Relaxed surfaces of Zr3BiTe (P4/nmm)

Miller indices refer to the conventional cell with roughly a = 3.8 Å, c = 17.0 Å. A slab's termination, or an adsorbate's site, needn't be the most stable one. Unless it was free, the lattice is the bulk crystal's, which may come from another functional.

A (001) slab (4 Bi, 4 Te and 12 Zr atoms), relaxed in r2SCAN+rVV10:
20
Lattice="5.3878 0 0 0 5.3878 0 0 0 29.608" pbc="T T F"
Te 0 1.347 7.469
Te 2.694 4.041 7.469
Zr 2.694 1.347 8.728
Zr 0 4.041 8.728
Zr 0 1.347 10.494
Zr 2.694 4.041 10.494
Zr 2.694 1.347 12.223
Zr 0 4.041 12.223
Bi 0 1.347 13.585
Bi 2.694 4.041 13.585
Bi 2.694 1.347 16.023
Bi 0 4.041 16.023
Zr 0 1.347 17.385
Zr 2.694 4.041 17.385
Zr 2.694 1.347 19.114
Zr 0 4.041 19.114
Zr 0 1.347 20.88
Zr 2.694 4.041 20.88
Te 2.694 1.347 22.139
Te 0 4.041 22.139

A (112) slab (12 Bi, 12 Te and 36 Zr atoms, net moment 0.1 μB), relaxed in r2SCAN+rVV10:
60
Lattice="5.3878 0 0 0 18.3954 0 0 0 29.7521" pbc="T T F"
Bi 4.041 1.01 7.014
Te 4.041 10.203 7.378
Zr 1.347 1.812 7.99
Zr 1.347 11.105 8.201
Bi 4.041 15.57 8.771
Zr 4.041 3.286 8.871
Te 4.041 6.176 8.996
Zr 4.041 12.632 8.952
Zr 1.347 4.974 9.144
Zr 1.347 14.334 9.109
Bi 1.347 17.986 9.913
Te 1.347 8.994 10.163
Zr 4.041 0.761 10.323
Zr 4.041 10.13 10.536
Zr 1.347 2.557 10.992
Zr 1.347 11.933 11.093
Zr 4.041 4.372 11.596
Zr 4.041 13.783 11.613
Te 1.347 5.479 11.965
Bi 1.347 14.919 11.982
Bi 4.041 17.18 12.558
Te 4.041 8.266 12.763
Zr 1.347 0.104 12.969
Zr 1.347 9.492 13.11
Zr 4.041 1.713 13.468
Zr 4.041 11.18 13.616
Zr 1.347 3.392 14.068
Zr 1.347 12.786 14.156
Te 4.041 4.573 14.48
Bi 4.041 14.075 14.574
Bi 1.347 16.404 15.178
Te 1.347 7.511 15.272
Zr 4.041 17.692 15.596
Zr 4.041 8.691 15.684
Zr 1.347 0.904 16.136
Zr 1.347 10.37 16.284
Zr 4.041 2.591 16.642
Zr 4.041 11.98 16.783
Te 1.347 3.818 16.989
Bi 1.347 13.299 17.194
Te 4.041 6.604 17.787
Bi 4.041 15.559 17.77
Zr 1.347 16.695 18.139
Zr 1.347 7.711 18.157
Zr 4.041 0.151 18.659
Zr 4.041 9.527 18.76
Zr 1.347 1.953 19.216
Zr 1.347 11.322 19.429
Te 4.041 3.09 19.589
Bi 4.041 12.493 19.839
Zr 4.041 7.109 20.608
Zr 4.041 16.145 20.643
Te 1.347 5.907 20.756
Zr 1.347 17.847 20.8
Zr 1.347 8.798 20.881
Bi 1.347 14.909 20.981
Zr 4.041 0.978 21.551
Zr 4.041 10.272 21.762
Te 1.347 1.881 22.374
Bi 1.347 11.074 22.738

A (112) slab (12 Bi, 12 Te and 36 Zr atoms), relaxed in r2SCAN+rVV10 with the first 30 atoms held:
60
Lattice="5.3878 0 0 0 18.3954 0 0 0 32.1574" pbc="T T F"
Bi 1.347 16.386 12.566
Te 1.347 7.467 12.652
Zr 4.041 8.645 13.012
Zr 4.041 17.69 12.966
Zr 1.347 0.938 13.469
Zr 1.347 10.357 13.537
Zr 4.041 2.649 13.993
Zr 4.041 12 14.04
Te 1.347 3.828 14.354
Bi 1.347 13.304 14.44
Bi 4.041 15.597 15.142
Te 4.041 6.678 15.227
Zr 1.347 16.901 15.542
Zr 1.347 7.856 15.588
Zr 4.041 0.149 16.045
Zr 4.041 9.568 16.113
Zr 1.347 1.86 16.569
Zr 1.347 11.211 16.616
Te 4.041 3.039 16.93
Bi 4.041 12.515 17.015
Bi 1.347 14.808 17.718
Te 1.347 5.889 17.803
Zr 4.041 16.112 18.117
Zr 4.041 7.067 18.164
Zr 1.347 17.755 18.621
Zr 1.347 8.779 18.688
Zr 4.041 1.071 19.145
Zr 4.041 10.422 19.192
Te 1.347 2.25 19.506
Bi 1.347 11.726 19.591
Te 1.347 9.397 7.286
Zr 4.041 10.311 8.106
Bi 1.347 14.766 8.648
Zr 1.347 11.833 8.839
Zr 4.041 13.565 9.003
Bi 4.041 17.566 9.583
Te 4.041 8.196 10.065
Zr 1.347 0.029 10.497
Zr 1.347 9.362 10.45
Zr 4.041 11.14 10.986
Zr 4.041 1.597 11.236
Te 4.041 4.478 11.4
Zr 1.347 12.993 11.492
Zr 1.347 3.287 11.551
Bi 4.041 14.161 11.851
Bi 4.041 13.951 20.306
Zr 1.347 6.429 20.607
Zr 1.347 15.119 20.665
Te 4.041 5.238 20.758
Zr 4.041 8.119 20.921
Zr 4.041 16.972 21.172
Zr 1.347 0.354 21.707
Zr 1.347 9.687 21.66
Te 4.041 1.52 22.093
Bi 4.041 10.545 22.574
Zr 4.041 14.547 23.154
Zr 1.347 16.279 23.319
Bi 1.347 13.346 23.509
Zr 4.041 17.801 24.052
Te 1.347 0.319 24.871

A (112) slab (16 Bi, 16 Te and 48 Zr atoms), relaxed in r2SCAN+rVV10 with the first 30 atoms held:
80
Lattice="5.3878 0 0 0 18.3954 0 0 0 37.3089" pbc="T T F"
Bi 4.041 15.597 15.142
Te 4.041 6.678 15.227
Zr 1.347 16.901 15.542
Zr 1.347 7.856 15.588
Zr 4.041 0.149 16.045
Zr 4.041 9.568 16.113
Zr 1.347 1.86 16.569
Zr 1.347 11.211 16.616
Te 4.041 3.039 16.93
Bi 4.041 12.515 17.015
Bi 1.347 14.808 17.718
Te 1.347 5.889 17.803
Zr 4.041 16.112 18.117
Zr 4.041 7.067 18.164
Zr 1.347 17.755 18.621
Zr 1.347 8.779 18.688
Zr 4.041 1.071 19.145
Zr 4.041 10.422 19.192
Te 1.347 2.25 19.506
Bi 1.347 11.726 19.591
Bi 4.041 14.019 20.294
Te 4.041 5.1 20.379
Zr 1.347 6.278 20.74
Zr 1.347 15.323 20.693
Zr 4.041 16.966 21.196
Zr 4.041 7.99 21.264
Zr 1.347 0.282 21.721
Zr 1.347 9.633 21.767
Te 4.041 1.461 22.082
Bi 4.041 10.937 22.167
Te 1.347 9.363 7.294
Zr 4.041 10.278 8.107
Bi 1.347 14.746 8.644
Zr 1.347 11.809 8.831
Zr 4.041 13.54 8.975
Bi 4.041 17.656 9.548
Te 4.041 8.185 10.087
Zr 1.347 0.092 10.502
Zr 1.347 9.352 10.459
Zr 4.041 11.141 10.979
Zr 4.041 1.592 11.342
Te 4.041 4.48 11.433
Zr 1.347 12.991 11.484
Zr 1.347 3.293 11.596
Bi 4.041 14.169 11.816
Bi 1.347 16.362 12.504
Te 1.347 7.456 12.672
Zr 4.041 17.531 12.879
Zr 4.041 8.675 13.03
Zr 1.347 0.937 13.495
Zr 1.347 10.381 13.52
Zr 4.041 12.028 14.012
Zr 4.041 2.743 14.054
Te 1.347 3.881 14.403
Bi 1.347 13.306 14.452
Te 1.347 4.258 22.906
Bi 1.347 13.228 22.857
Zr 4.041 5.395 23.255
Zr 4.041 14.506 23.297
Zr 1.347 7.201 23.813
Zr 1.347 16.153 23.789
Zr 4.041 17.858 24.279
Zr 4.041 9.002 24.429
Te 1.347 0.683 24.637
Bi 1.347 10.172 24.805
Bi 4.041 12.365 25.493
Zr 1.347 4.845 25.713
Zr 1.347 13.543 25.825
Te 4.041 3.658 25.875
Zr 4.041 6.546 25.966
Zr 4.041 15.392 26.331
Zr 1.347 8.046 26.806
Zr 1.347 17.181 26.85
Te 4.041 18.348 27.222
Bi 4.041 8.876 27.761
Zr 4.041 12.994 28.334
Zr 1.347 14.724 28.478
Bi 1.347 11.787 28.665
Zr 4.041 16.256 29.202
Te 1.347 17.17 30.015

A (113) slab (20 Bi, 20 Te and 60 Zr atoms, net moment 3.1 μB), relaxed in r2SCAN+rVV10 with the first 56 atoms held:
100
Lattice="5.3878 0 0 0 38.7132 0 0 0 30.8906" pbc="T T F"
Zr 4.041 0.516 12.337
Zr 1.347 19.873 12.337
Te 4.041 7.096 12.396
Te 1.347 26.452 12.396
Bi 1.347 13.768 12.497
Bi 4.041 33.124 12.497
Zr 1.347 8.216 12.91
Zr 4.041 27.572 12.91
Zr 1.347 2.143 13.085
Zr 4.041 21.499 13.085
Bi 4.041 15.947 13.498
Bi 1.347 35.304 13.498
Te 4.041 3.263 13.599
Te 1.347 22.619 13.599
Zr 4.041 9.842 13.658
Zr 1.347 29.199 13.658
Zr 1.347 17.187 14.068
Zr 4.041 36.543 14.068
Zr 1.347 11.404 14.375
Zr 4.041 30.76 14.375
Te 1.347 5.971 14.844
Zr 4.041 18.748 14.785
Te 4.041 25.328 14.844
Zr 1.347 38.104 14.785
Bi 4.041 12.643 14.945
Bi 1.347 32 14.945
Zr 4.041 7.091 15.358
Zr 1.347 26.448 15.358
Zr 4.041 1.018 15.532
Zr 1.347 20.375 15.532
Bi 1.347 14.823 15.946
Bi 4.041 34.179 15.946
Te 1.347 2.138 16.047
Te 4.041 21.494 16.047
Zr 1.347 8.718 16.106
Zr 4.041 28.074 16.106
Zr 4.041 16.062 16.515
Zr 1.347 35.418 16.515
Zr 4.041 10.279 16.823
Zr 1.347 29.636 16.823
Zr 1.347 17.623 17.233
Zr 4.041 36.98 17.233
Te 4.041 4.846 17.291
Te 1.347 24.203 17.291
Bi 1.347 11.518 17.392
Bi 4.041 30.875 17.392
Zr 1.347 5.966 17.806
Zr 4.041 25.323 17.806
Zr 4.041 19.25 17.98
Zr 1.347 38.606 17.98
Bi 4.041 13.698 18.394
Bi 1.347 33.054 18.394
Te 4.041 1.013 18.495
Te 1.347 20.37 18.495
Zr 4.041 7.593 18.553
Zr 1.347 26.95 18.553
Te 4.041 9.71 7.325
Bi 4.041 18.724 8.2
Zr 1.347 10.491 8.26
Zr 4.041 11.921 9.186
Zr 1.347 19.425 9.258
Bi 4.041 14.857 9.405
Zr 1.347 13.598 9.587
Te 4.041 28.023 9.747
Te 1.347 8.126 9.925
Zr 4.041 20.81 10.259
Zr 4.041 9.257 10.459
Zr 1.347 22.448 10.746
Zr 1.347 28.775 10.693
Bi 4.041 36.833 10.699
Te 4.041 23.665 10.764
Bi 1.347 17.043 10.961
Zr 1.347 10.923 11.215
Zr 4.041 18.167 11.509
Zr 4.041 30.276 11.547
Zr 1.347 37.685 11.741
Zr 4.041 12.694 11.978
Zr 1.347 31.895 12.061
Zr 4.041 34.284 18.83
Zr 1.347 14.772 18.912
Zr 4.041 28.493 19.15
Zr 1.347 35.903 19.344
Zr 1.347 9.299 19.382
Zr 4.041 16.543 19.676
Bi 4.041 10.423 19.93
Te 1.347 3.801 20.127
Zr 4.041 5.018 20.145
Bi 1.347 29.346 20.191
Zr 4.041 37.404 20.198
Zr 1.347 18.209 20.432
Zr 1.347 6.656 20.631
Te 4.041 19.339 20.966
Te 1.347 38.156 21.144
Zr 4.041 13.867 21.304
Bi 1.347 12.609 21.486
Zr 4.041 8.041 21.633
Zr 1.347 15.544 21.705
Zr 4.041 16.974 22.631
Bi 1.347 8.741 22.691
Te 1.347 17.756 23.566

A (111) slab (16 Bi, 16 Te and 48 Zr atoms), relaxed in r2SCAN+rVV10 with the first 32 atoms held:
80
Lattice="5.3878 0 0 0 35.5877 0 0 0 25.2002" pbc="T T F"
Zr 1.347 12.746 10.62
Zr 4.041 30.54 10.62
Zr 4.041 14.445 10.881
Zr 1.347 32.238 10.881
Bi 1.347 15.793 11.087
Bi 4.041 33.586 11.087
Bi 1.347 0.37 11.45
Bi 4.041 18.164 11.45
Zr 4.041 1.718 11.657
Zr 1.347 19.512 11.657
Zr 1.347 3.416 11.917
Zr 4.041 21.21 11.917
Zr 4.041 5.186 12.188
Zr 1.347 22.98 12.188
Te 1.347 6.404 12.374
Te 4.041 24.198 12.374
Te 4.041 9.35 12.826
Te 1.347 27.144 12.826
Zr 1.347 10.569 13.012
Zr 4.041 28.363 13.012
Zr 4.041 12.338 13.283
Zr 1.347 30.132 13.283
Zr 1.347 14.037 13.543
Zr 4.041 31.831 13.543
Bi 4.041 15.385 13.75
Bi 1.347 33.179 13.75
Bi 1.347 17.756 14.113
Bi 4.041 35.55 14.113
Zr 1.347 1.31 14.32
Zr 4.041 19.104 14.32
Zr 4.041 3.008 14.58
Zr 1.347 20.802 14.58
Te 4.041 10.421 7.202
Te 1.347 28.215 7.202
Zr 1.347 11.434 7.9
Bi 4.041 15.976 7.871
Zr 4.041 29.228 7.9
Bi 1.347 33.77 7.871
Bi 4.041 1.138 8.297
Zr 4.041 13.069 8.326
Zr 1.347 14.823 8.339
Bi 1.347 18.932 8.297
Zr 1.347 30.863 8.326
Zr 4.041 32.617 8.339
Zr 1.347 2.092 9.106
Zr 4.041 19.886 9.106
Te 4.041 6.64 9.321
Te 1.347 24.434 9.321
Zr 4.041 3.768 9.591
Zr 1.347 21.562 9.591
Zr 1.347 5.474 9.675
Zr 4.041 23.268 9.675
Te 1.347 9.685 10.182
Te 4.041 27.479 10.182
Zr 4.041 10.894 10.363
Zr 1.347 28.688 10.363
Zr 1.347 4.861 14.837
Zr 4.041 22.654 14.837
Te 4.041 6.07 15.018
Te 1.347 23.864 15.018
Zr 4.041 10.281 15.526
Zr 1.347 28.075 15.526
Zr 1.347 11.986 15.609
Zr 4.041 29.78 15.609
Te 1.347 9.115 15.879
Te 4.041 26.908 15.879
Zr 4.041 13.662 16.095
Zr 1.347 31.456 16.095
Zr 4.041 0.932 16.861
Zr 1.347 2.686 16.874
Bi 1.347 14.617 16.903
Zr 1.347 18.726 16.861
Zr 4.041 20.479 16.874
Bi 4.041 32.411 16.903
Zr 4.041 4.321 17.3
Bi 4.041 17.572 17.33
Zr 1.347 22.115 17.3
Bi 1.347 35.366 17.33
Te 1.347 5.334 17.998
Te 4.041 23.128 17.998

A (110) slab (8 Bi, 8 Te and 24 Zr atoms), relaxed in r2SCAN+rVV10 with the first 20 atoms held:
40
Lattice="5.3878 0 0 0 17.5887 0 0 0 23.0817" pbc="T T F"
Bi 4.041 1.199 10.194
Zr 1.347 2.563 10.194
Zr 4.041 4.281 10.194
Zr 1.347 6.072 10.194
Te 4.041 7.304 10.194
Te 1.347 10.285 10.194
Zr 4.041 11.517 10.194
Zr 1.347 13.307 10.194
Zr 4.041 15.026 10.194
Bi 1.347 16.389 10.194
Bi 1.347 1.199 12.888
Zr 4.041 2.563 12.888
Zr 1.347 4.281 12.888
Zr 4.041 6.072 12.888
Te 1.347 7.304 12.888
Te 4.041 10.285 12.888
Zr 1.347 11.517 12.888
Zr 4.041 13.307 12.888
Zr 1.347 15.026 12.888
Bi 4.041 16.389 12.888
Bi 1.347 1.473 6.973
Bi 4.041 16.115 6.973
Te 1.347 7.077 7.155
Te 4.041 10.512 7.155
Zr 4.041 2.552 7.618
Zr 1.347 15.037 7.618
Zr 4.041 5.975 7.669
Zr 1.347 11.614 7.669
Zr 1.347 4.274 7.84
Zr 4.041 13.315 7.84
Zr 4.041 4.274 15.242
Zr 1.347 13.315 15.242
Zr 1.347 5.975 15.412
Zr 4.041 11.614 15.412
Zr 1.347 2.552 15.464
Zr 4.041 15.037 15.464
Te 4.041 7.077 15.927
Te 1.347 10.512 15.927
Bi 4.041 1.473 16.109
Bi 1.347 16.115 16.109

A (102) slab (16 Bi, 16 Te and 48 Zr atoms, net moment 4.5 μB), relaxed in r2SCAN+rVV10 with the first 30 atoms held:
80
Lattice="7.6195 0 0 0 19.1682 0 0 0 29.1199" pbc="T T F"
Zr 2.857 8.046 12.197
Zr 6.667 8.046 12.197
Bi 0.952 13.832 12.628
Bi 4.762 13.832 12.628
Zr 2.857 19.06 12.817
Zr 6.667 19.06 12.817
Zr 0.952 5.646 13.234
Zr 4.762 5.646 13.234
Bi 2.857 10.874 13.422
Bi 6.667 10.874 13.422
Zr 0.952 16.661 13.853
Zr 4.762 16.661 13.853
Te 2.857 3.758 14.492
Te 6.667 3.758 14.492
Zr 0.952 8.866 14.628
Zr 4.762 8.866 14.628
Zr 2.857 14.327 14.918
Zr 6.667 14.327 14.918
Te 0.952 0.266 15.055
Te 4.762 0.266 15.055
Zr 2.857 6.532 15.693
Zr 6.667 6.532 15.693
Bi 0.952 12.318 16.124
Bi 4.762 12.318 16.124
Zr 2.857 17.546 16.313
Zr 6.667 17.546 16.313
Zr 0.952 4.132 16.729
Zr 4.762 4.132 16.729
Bi 2.857 9.36 16.918
Bi 6.667 9.36 16.918
Te 0.954 0.365 7.529
Te 4.767 0.355 7.52
Te 2.97 7.133 7.534
Zr 0.951 12.003 7.972
Zr 2.849 17.42 8.07
Zr 6.677 17.419 8.062
Bi 0.949 15.271 8.773
Zr 2.62 9.588 8.92
Bi 4.769 15.355 8.861
Zr 6.92 9.471 9.016
Zr 2.874 1.151 9.585
Zr 6.657 1.16 9.588
Zr 0.98 7.139 9.819
Zr 4.763 7.264 9.847
Bi 6.455 12.403 9.763
Bi 3.007 12.464 9.841
Zr 0.953 18.109 10.429
Zr 4.771 18.123 10.45
Te 6.66 5.272 10.919
Te 2.879 5.242 11.002
Zr 4.758 10.361 11.149
Zr 0.926 10.57 11.203
Zr 2.855 15.707 11.228
Zr 6.67 15.727 11.244
Te 0.956 1.83 11.645
Te 4.765 1.838 11.66
Zr 0.94 15.14 17.326
Zr 4.771 15.138 17.344
Zr 1.003 7.536 18.284
Te 6.787 2.615 18.362
Zr 6.663 12.648 18.388
Zr 2.865 12.738 18.399
Te 2.727 2.656 18.565
Zr 6.271 5.636 18.648
Te 0.961 17.998 18.552
Te 4.754 17.993 18.57
Zr 3.261 5.551 18.834
Zr 4.694 8.411 19.001
Zr 2.837 15.996 19.586
Zr 6.682 16.048 19.595
Zr 4.933 3.242 20.316
Bi 1.08 10.947 20.252
Zr 0.613 4.612 20.406
Bi 4.708 11.02 20.445
Zr 0.883 13.846 20.447
Zr 4.814 13.885 20.448
Bi 6.986 7.634 20.914
Bi 2.583 7.446 21.059
Zr 4.963 5.692 21.499
Te 6.565 3.519 22.667

A (312) slab (20 Bi, 20 Te and 60 Zr atoms), relaxed in r2SCAN+rVV10 with the first 40 atoms held:
100
Lattice="12.0475 0 0 -4.819 17.753 0 0 0 28.5842" pbc="T T F"
Bi 3.614 0.202 12.068
Te 1.205 8.79 12.107
Zr 7.229 7.569 12.274
Zr 4.819 16.603 12.253
Zr 1.205 5.795 12.517
Zr -1.205 14.901 12.486
Zr 4.819 13.127 12.729
Zr 7.229 4.093 12.751
Bi 1.205 2.742 12.936
Te -1.205 11.906 12.896
Bi 7.229 0.365 13.261
Te 4.819 8.953 13.301
Zr -3.614 16.767 13.446
Zr -1.205 7.732 13.468
Zr 4.819 5.959 13.711
Zr 2.41 15.065 13.68
Zr 10.843 4.256 13.944
Zr 8.433 13.291 13.923
Bi 4.819 2.905 14.129
Te 2.41 12.07 14.09
Bi 10.843 0.529 14.455
Te 8.433 9.117 14.494
Zr 0 16.93 14.64
Zr 2.41 7.896 14.662
Zr 8.433 6.122 14.905
Zr 6.024 15.228 14.873
Zr 2.41 4.42 15.138
Zr 0 13.454 15.116
Bi 8.433 3.069 15.323
Te 6.024 12.233 15.283
Bi 2.41 0.692 15.648
Te 0 9.28 15.688
Zr 3.614 17.094 15.834
Zr 6.024 8.059 15.855
Zr 0 6.286 16.098
Zr -2.41 15.392 16.067
Zr 6.024 4.583 16.331
Zr 3.614 13.618 16.31
Bi 0 3.232 16.517
Te -2.41 12.397 16.477
Zr 4.987 6.147 7.913
Bi -0.196 17.531 8.078
Zr 4.693 3.048 8.217
Te 2.345 7.761 8.223
Bi 2.64 16.566 8.315
Bi 1.985 2.198 9.032
Zr 8.349 6.608 9.025
Te -0.16 11.874 8.957
Zr 8.301 3.872 9.168
Zr 0.142 14.67 9.202
Zr 2.544 5.136 9.363
Te 6.025 8.315 9.625
Zr -2.428 16.392 9.927
Bi 6.636 17.045 9.918
Zr 0.095 7.085 9.994
Te 3.628 11.841 10.321
Zr -0.043 3.894 10.425
Zr 5.858 5.345 10.43
Zr 3.539 14.667 10.359
Bi 6.184 2.221 10.498
Zr -2.307 12.998 10.478
Te 9.71 8.544 10.801
Zr 3.614 7.451 11.071
Zr 1.206 16.654 11.068
Bi 9.644 2.529 11.524
Te 7.251 11.866 11.488
Zr 1.19 12.916 11.542
Zr 3.609 3.612 11.586
Zr 9.614 5.622 11.583
Zr 7.318 14.777 11.609
Zr 3.525 6.41 16.975
Zr 9.652 8.27 17.043
Zr 1.229 15.565 17.002
Zr 7.233 17.575 16.998
Bi 6.018 0.904 17.06
Te 3.592 9.321 17.096
Zr 9.637 4.533 17.516
Zr 7.229 13.736 17.513
Te 1.133 12.643 17.783
Bi 9.477 1.213 18.086
Zr 1.103 8.189 18.106
Zr 7.302 6.519 18.226
Zr 4.985 15.842 18.154
Zr -1.162 17.292 18.16
Te 7.215 9.345 18.263
Zr -1.299 14.102 18.59
Bi 4.213 4.148 18.672
Zr 1.227 4.795 18.656
Te 4.818 12.872 18.959
Zr -3.749 16.052 19.221
Zr -1.345 6.518 19.382
Zr 2.541 17.313 19.416
Bi 1.63 1.237 19.551
Te -1.044 9.313 19.626
Zr 2.494 14.578 19.56
Bi 8.208 4.626 20.273
Zr 10.969 0.387 20.367
Te -3.549 13.426 20.361
Bi 11.042 3.656 20.505
Zr 5.857 15.04 20.67

A (310) slab (20 Bi, 20 Te and 60 Zr atoms), relaxed in r2SCAN+rVV10 with the first 30 atoms held:
100
Lattice="12.0475 0 0 0 17.5887 0 0 0 27.0475" pbc="T T F"
Bi 10.843 1.199 12.319
Zr 4.819 2.563 12.319
Zr 10.843 4.281 12.319
Zr 4.819 6.072 12.319
Te 10.843 7.304 12.319
Te 4.819 10.285 12.319
Zr 10.843 11.517 12.319
Zr 4.819 13.307 12.319
Zr 10.843 15.026 12.319
Bi 4.819 16.389 12.319
Bi 2.41 1.199 13.524
Zr 8.433 2.563 13.524
Zr 2.41 4.281 13.524
Zr 8.433 6.072 13.524
Te 2.41 7.304 13.524
Te 8.433 10.285 13.524
Zr 2.41 11.517 13.524
Zr 8.433 13.307 13.524
Zr 2.41 15.026 13.524
Bi 8.433 16.389 13.524
Bi 6.024 1.199 14.729
Zr 0 2.563 14.729
Zr 6.024 4.281 14.729
Zr 0 6.072 14.729
Te 6.024 7.304 14.729
Te 0 10.285 14.729
Zr 6.024 11.517 14.729
Zr 0 13.307 14.729
Zr 6.024 15.026 14.729
Bi 0 16.389 14.729
Bi 2.233 16.531 7.117
Te 2.241 10.834 7.203
Bi 5.091 15.573 7.286
Zr 2.299 2.169 7.691
Zr 2.585 5.298 7.803
Zr 2.548 13.562 7.841
Te 11.986 6.842 8.34
Bi 11.635 1.203 8.376
Te 6.032 10.62 8.528
Zr 5.885 2.888 8.737
Zr 12.009 15.152 8.784
Bi 9.015 15.762 8.821
Zr 0.104 11.727 8.87
Zr 5.931 5.625 8.956
Zr 5.986 13.399 9.044
Zr 0.14 4.075 9.092
Te 9.676 10.437 9.712
Bi 3.78 1.038 9.839
Te 3.611 7.209 9.8
Zr 3.608 11.495 9.909
Zr 9.609 2.686 9.989
Zr 9.727 5.914 9.994
Zr 3.58 15.268 9.967
Zr 3.449 4.144 10.188
Zr 9.686 13.307 10.245
Bi 7.235 1.198 10.873
Te 7.294 7.253 11.003
Zr 1.202 2.261 11.099
Zr 1.202 6.126 11.109
Te 1.223 10.284 11.104
Zr 7.226 11.446 11.111
Zr 1.218 13.35 11.085
Zr 7.237 15.169 11.142
Bi 1.137 16.455 11.128
Zr 7.208 4.248 11.368
Zr 3.635 13.34 15.679
Bi 9.706 1.134 15.919
Zr 3.606 2.421 15.905
Zr 3.617 6.143 15.936
Te 9.62 7.305 15.943
Zr 9.64 11.462 15.938
Zr 9.641 15.328 15.948
Zr 9.624 4.239 15.963
Te 3.549 10.335 16.044
Bi 3.608 16.39 16.174
Zr 1.157 4.282 16.802
Zr 7.394 13.444 16.859
Zr 7.263 2.321 17.08
Zr 7.234 6.096 17.139
Zr 1.117 11.675 17.054
Zr 1.233 14.903 17.059
Te 7.232 10.378 17.247
Bi 7.062 16.55 17.209
Te 1.166 7.151 17.336
Zr 4.859 4.191 18.004
Zr 10.702 13.513 17.955
Zr 4.912 11.962 18.092
Bi 1.823 1.822 18.22
Zr 10.737 5.862 18.177
Zr 10.877 2.439 18.264
Zr 4.958 14.699 18.309
Te 4.809 6.969 18.519
Te 10.904 10.747 18.708
Bi 11.254 16.385 18.672
Zr 8.291 4.029 19.206
Zr 8.257 12.288 19.245
Zr 8.542 15.42 19.357
Bi 5.748 2.013 19.759
Te 8.601 6.757 19.845
Bi 8.607 1.059 19.931

A (102) slab (16 Bi, 16 Te and 48 Zr atoms), relaxed in r2SCAN+rVV10 with the first 32 atoms held:
80
Lattice="7.6195 0 0 0 19.1682 0 0 0 29.5464" pbc="T T F"
Zr 2.857 9.561 12.197
Zr 6.667 9.561 12.197
Bi 0.952 15.347 12.628
Bi 4.762 15.347 12.628
Zr 2.857 1.407 12.817
Zr 6.667 1.407 12.817
Zr 0.952 7.161 13.234
Zr 4.762 7.161 13.234
Bi 2.857 12.389 13.422
Bi 6.667 12.389 13.422
Zr 0.952 18.175 13.853
Zr 4.762 18.175 13.853
Te 2.857 5.273 14.492
Te 6.667 5.273 14.492
Zr 0.952 10.38 14.628
Zr 4.762 10.38 14.628
Zr 2.857 15.841 14.918
Zr 6.667 15.841 14.918
Te 0.952 1.78 15.055
Te 4.762 1.78 15.055
Zr 2.857 8.046 15.693
Zr 6.667 8.046 15.693
Bi 0.952 13.832 16.124
Bi 4.762 13.832 16.124
Zr 2.857 19.06 16.313
Zr 6.667 19.06 16.313
Zr 0.952 5.646 16.729
Zr 4.762 5.646 16.729
Bi 2.857 10.874 16.918
Bi 6.667 10.874 16.918
Zr 0.952 16.661 17.349
Zr 4.762 16.661 17.349
Te 2.858 8.843 7.507
Te 6.668 8.843 7.507
Zr 2.819 0.071 8.146
Zr 6.629 0.071 8.146
Bi 0.925 17.033 8.703
Bi 4.734 17.033 8.703
Zr 2.863 11.177 9.1
Zr 6.673 11.177 9.1
Zr 2.893 2.485 9.412
Zr 6.703 2.485 9.412
Bi 2.851 14.077 9.628
Bi 6.661 14.077 9.628
Zr 0.953 8.725 9.746
Zr 4.763 8.725 9.746
Zr 0.944 0.341 10.582
Zr 4.753 0.341 10.582
Te 2.858 6.806 10.958
Te 6.667 6.806 10.958
Zr 2.847 17.129 11.178
Zr 6.657 17.129 11.178
Zr 0.951 12.09 11.253
Zr 4.76 12.09 11.253
Te 0.978 3.268 11.497
Te 4.788 3.268 11.497
Te 2.832 3.784 18.049
Te 6.642 3.784 18.049
Zr 2.859 14.131 18.293
Zr 6.669 14.131 18.293
Zr 0.962 9.092 18.368
Zr 4.772 9.092 18.368
Te 0.952 0.247 18.588
Te 4.762 0.247 18.588
Zr 2.866 6.712 18.964
Zr 6.676 6.712 18.964
Zr 2.856 17.496 19.801
Zr 6.666 17.496 19.801
Bi 0.958 12.144 19.918
Bi 4.768 12.144 19.918
Zr 0.917 4.568 20.134
Zr 4.727 4.568 20.134
Zr 0.947 15.044 20.447
Zr 4.757 15.044 20.447
Bi 2.885 9.189 20.844
Bi 6.695 9.189 20.844
Zr 0.991 6.982 21.4
Zr 4.8 6.982 21.4
Te 0.951 17.378 22.039
Te 4.761 17.378 22.039
